Relaxed structures: Hf2Se3

One point defect at a time was put into Hf2Se3: Hf vacancy (site 2 of 3); Hf interstitial. The perfect cell has 40 atoms. Its lattice was held, and the atoms relaxed.

Hf2Se3 (P-31c), relaxed in r2SCAN (VASP):
{"group": "P-31c", "cell": {"a": 6.475, "c": 12.556}, "sites": [["Hf", "2b", 0, 0, 0], ["Hf", "2c", "1/3", "2/3", 0.25], ["Hf", "4f", "1/3", "2/3", 0.0025], ["Se", "12i", 0.0062, 0.3318, 0.8713]]}

Hf2Se3 (P-31c), relaxed in PBEsol (VASP):
{"group": "P-31c", "cell": {"a": 6.334, "c": 12.639}, "sites": [["Hf", "2b", 0, 0, 0], ["Hf", "2c", "1/3", "2/3", 0.25], ["Hf", "4f", "1/3", "2/3", 0.0032], ["Se", "12i", 0.0099, 0.3332, 0.6308]]}

Hf2Se3 (P-31c), relaxed in vdW-DF2 (VASP):
{"group": "P-31c", "cell": {"a": 6.749, "c": 12.733}, "sites": [["Hf", "2b", 0, 0, 0], ["Hf", "2c", "1/3", "2/3", 0.25], ["Hf", "4f", "1/3", "2/3", 0.0024], ["Se", "12i", 0.0053, 0.3313, 0.8721]]}

A neutral Hf vacancy (site 2 of 3) in Hf2Se3 (P-31c), 40-atom cell, relaxed in r2SCAN (VASP):
{"group": "P312", "cell": {"a": 6.475, "c": 25.113}, "sites": [["Hf", "1d", "1/3", "2/3", 0.5], ["Hf", "2g", 0, 0, 0.124], ["Hf", "2g", 0, 0, 0.3753], ["Hf", "2h", "1/3", "2/3", 0.1241], ["Hf", "2h", "1/3", "2/3", 0.3767], ["Hf", "2i", "2/3", "1/3", 0.1271], ["Hf", "2i", "2/3", "1/3", 0.2508], ["Hf", "2i", "2/3", "1/3", 0.3737], ["Se", "6l", 0.0071, 0.3319, 0.6889], ["Se", "6l", 0.0083, 0.3331, 0.1907], ["Se", "6l", 0.3318, 0.0063, 0.4395], ["Se", "6l", 0.3339, 0.0004, 0.936]]}

A neutral Hf vacancy (site 2 of 3) in Hf2Se3 (P-31c), 40-atom cell, relaxed in PBEsol (VASP):
{"group": "P312", "cell": {"a": 6.334, "c": 25.278}, "sites": [["Hf", "1d", "1/3", "2/3", 0.5], ["Hf", "2g", 0, 0, 0.1218], ["Hf", "2g", 0, 0, 0.3744], ["Hf", "2h", "1/3", "2/3", 0.1219], ["Hf", "2h", "1/3", "2/3", 0.3759], ["Hf", "2i", "2/3", "1/3", 0.1252], ["Hf", "2i", "2/3", "1/3", 0.2494], ["Hf", "2i", "2/3", "1/3", 0.3728], ["Se", "6l", 0.01, 0.3332, 0.691], ["Se", "6l", 0.0102, 0.333, 0.1895], ["Se", "6l", 0.3329, 0.0089, 0.4399], ["Se", "6l", 0.3356, 0.0021, 0.9393]]}

A neutral Hf vacancy (site 2 of 3) in Hf2Se3 (P-31c), 40-atom cell, relaxed in vdW-DF2 (VASP):
{"group": "P312", "cell": {"a": 6.749, "c": 25.466}, "sites": [["Hf", "1d", "1/3", "2/3", 0.5], ["Hf", "2g", 0, 0, 0.1231], ["Hf", "2g", 0, 0, 0.3751], ["Hf", "2h", "1/3", "2/3", 0.1232], ["Hf", "2h", "1/3", "2/3", 0.3764], ["Hf", "2i", "2/3", "1/3", 0.1261], ["Hf", "2i", "2/3", "1/3", 0.2499], ["Hf", "2i", "2/3", "1/3", 0.3736], ["Se", "6l", 0.0006, 0.3334, 0.9362], ["Se", "6l", 0.0057, 0.3313, 0.6887], ["Se", "6l", 0.0076, 0.3333, 0.1898], ["Se", "6l", 0.3314, 0.0052, 0.439]]}

A neutral Hf interstitial in Hf2Se3 (P-31c), 40-atom cell, relaxed in r2SCAN (VASP):
{"group": "P312", "cell": {"a": 6.475, "c": 25.113}, "sites": [["Hf", "1c", "1/3", "2/3", 0], ["Hf", "1e", "2/3", "1/3", 0], ["Hf", "1f", "2/3", "1/3", 0.5], ["Hf", "2g", 0, 0, 0.1286], ["Hf", "2g", 0, 0, 0.3752], ["Hf", "2h", "1/3", "2/3", 0.1261], ["Hf", "2h", "1/3", "2/3", 0.2515], ["Hf", "2h", "1/3", "2/3", 0.3743], ["Hf", "2i", "2/3", "1/3", 0.1246], ["Hf", "2i", "2/3", "1/3", 0.3763], ["Se", "6l", 0.0056, 0.3312, 0.4396], ["Se", "6l", 0.3172, 0, 0.939], ["Se", "6l", 0.3315, 0.0063, 0.689], ["Se", "6l", 0.3359, 0.0069, 0.1902]]}

A neutral Hf interstitial in Hf2Se3 (P-31c), 40-atom cell, relaxed in PBEsol (VASP):
{"group": "P312", "cell": {"a": 6.334, "c": 25.278}, "sites": [["Hf", "1c", "1/3", "2/3", 0], ["Hf", "1e", "2/3", "1/3", 0], ["Hf", "1f", "2/3", "1/3", 0.5], ["Hf", "2g", 0, 0, 0.1303], ["Hf", "2g", 0, 0, 0.3762], ["Hf", "2h", "1/3", "2/3", 0.1292], ["Hf", "2h", "1/3", "2/3", 0.2525], ["Hf", "2h", "1/3", "2/3", 0.3749], ["Hf", "2i", "2/3", "1/3", 0.1275], ["Hf", "2i", "2/3", "1/3", 0.3778], ["Se", "6l", 0.0004, 0.3194, 0.9378], ["Se", "6l", 0.0107, 0.3328, 0.4414], ["Se", "6l", 0.3332, 0.0106, 0.6888], ["Se", "6l", 0.3359, 0.0113, 0.1939]]}

A neutral Hf interstitial in Hf2Se3 (P-31c), 40-atom cell, relaxed in vdW-DF2 (VASP):
{"group": "P312", "cell": {"a": 6.749, "c": 25.466}, "sites": [["Hf", "1c", "1/3", "2/3", 0], ["Hf", "1e", "2/3", "1/3", 0], ["Hf", "1f", "2/3", "1/3", 0.5], ["Hf", "2g", 0, 0, 0.1289], ["Hf", "2g", 0, 0, 0.3752], ["Hf", "2h", "1/3", "2/3", 0.1261], ["Hf", "2h", "1/3", "2/3", 0.2516], ["Hf", "2h", "1/3", "2/3", 0.3744], ["Hf", "2i", "2/3", "1/3", 0.1245], ["Hf", "2i", "2/3", "1/3", 0.3761], ["Se", "6l", 0.0002, 0.317, 0.939], ["Se", "6l", 0.0046, 0.3308, 0.4391], ["Se", "6l", 0.3308, 0.0054, 0.6887], ["Se", "6l", 0.3354, 0.0065, 0.1895]]}
